Relaxed surfaces of IrPt2Se4 (R-3m)

Miller indices refer to the conventional cell with roughly a = 3.7 Å, c = 33.9 Å. A slab's termination, or an adsorbate's site, needn't be the most stable one. Unless it was free, the lattice is the bulk crystal's, which may come from another functional.

A (0001) slab (IrPt2Se4), relaxed in r2SCAN+rVV10 with the first 3 atoms held:
7
Lattice="3.7131 0 0 -1.8565 3.2156 0 0 0 23.312" pbc="T T F"
Pt 1.857 1.072 9.927
Se 0 0 11.084
Se 0 2.144 13.613
Se 0 0 7.167
Pt 0 2.144 8.307
Ir 1.857 1.072 14.894
Se 0 0 16.17
